Relaxed structures: In0.25Ga0.75As0.0625Sb0.9375/In0.25Al0.75As0.375Sb0.625 on GaSb(001)

Each layer is strained to the substrate's lattice, and an alloy is one quasirandom cell.

A superlattice of the two layers (Al19As13Ga18In11Sb35), relaxed in r2SCAN:
96
Lattice="8.6394 0 0 0 8.6394 0 0 0 36.8578" pbc="T T T"
In 8.616 4.348 0.627
Ga 4.335 4.439 0.67
In 8.538 8.62 0.824
Ga 4.416 8.557 0.879
Sb 2.245 4.342 2.281
Sb 6.385 4.352 2.307
Sb 2.233 8.625 2.392
As 6.394 8.616 2.398
Ga 6.419 2.093 3.779
Ga 6.444 6.554 3.802
Ga 2.204 2.193 3.854
Ga 2.185 6.452 3.891
Sb 8.616 2.234 5.307
Sb 8.603 6.412 5.329
Sb 4.33 2.154 5.436
Sb 4.348 6.486 5.42
In 8.617 0.001 6.995
Ga 4.347 4.332 6.958
Ga 8.592 4.326 6.955
Ga 4.335 8.627 6.972
Sb 2.167 4.393 8.47
Sb 6.453 4.316 8.56
Sb 2.268 8.557 8.571
Sb 6.366 0.005 8.65
Ga 6.434 6.453 10.146
In 2.217 2.175 10.179
Ga 6.403 2.187 10.155
Ga 2.233 6.459 10.154
Sb 0.004 6.487 11.592
Sb 8.527 2.147 11.682
Sb 4.349 6.46 11.813
Sb 4.417 2.173 11.901
Ga 4.347 4.334 13.421
In 8.63 4.342 13.362
Ga 4.43 8.622 13.423
In 8.534 8.611 13.406
Sb 2.247 8.635 14.945
Sb 2.24 4.315 15.023
Sb 6.413 4.326 15.047
As 6.391 8.626 14.969
Ga 6.441 6.61 16.432
Ga 6.451 2.023 16.455
Ga 2.187 2.117 16.526
Ga 2.197 6.512 16.517
Sb 8.624 2.082 18.027
Sb 8.609 6.548 17.968
Sb 4.336 2.08 18.073
Sb 4.353 6.542 18.052
Al 4.366 4.322 19.49
Al 8.596 4.344 19.451
Al 4.333 8.616 19.723
Al 8.633 8.596 19.688
Sb 2.157 4.423 20.953
As 2.162 8.527 21.016
Sb 6.486 4.32 21.075
As 6.485 8.623 21.085
Al 6.536 2.046 22.511
In 2.125 2.083 22.499
Al 2.179 6.571 22.55
Al 6.471 6.58 22.539
As 8.631 6.514 23.8
As 8.545 2.131 23.916
As 4.343 6.518 23.96
Sb 4.411 2.144 24.139
In 8.596 4.356 25.366
In 8.602 8.608 25.418
Al 4.353 4.5 25.486
Al 4.349 8.477 25.518
Sb 2.199 4.454 27.048
Sb 2.205 8.507 27.058
Sb 6.431 4.37 27.161
Sb 6.427 8.589 27.165
In 2.19 2.153 28.635
Al 6.46 2.147 28.665
Al 2.053 6.492 28.763
Al 6.588 6.491 28.773
Sb 4.327 6.502 30.218
As 8.633 6.514 30.209
Sb 4.399 2.118 30.337
Sb 8.572 2.135 30.29
Al 8.62 4.466 31.64
Al 4.345 4.35 31.752
Al 8.624 8.499 31.775
Al 4.345 8.583 31.885
As 2.143 8.493 33.127
Sb 2.137 4.442 33.205
As 6.509 8.575 33.221
Sb 6.512 4.366 33.271
In 2.074 2.027 34.638
Al 6.574 2.027 34.611
Al 2.185 6.619 34.761
Al 6.47 6.6 34.759
As 8.637 6.561 36.019
As 8.523 2.092 36.092
Sb 4.419 2.106 36.194
As 4.341 6.574 36.165
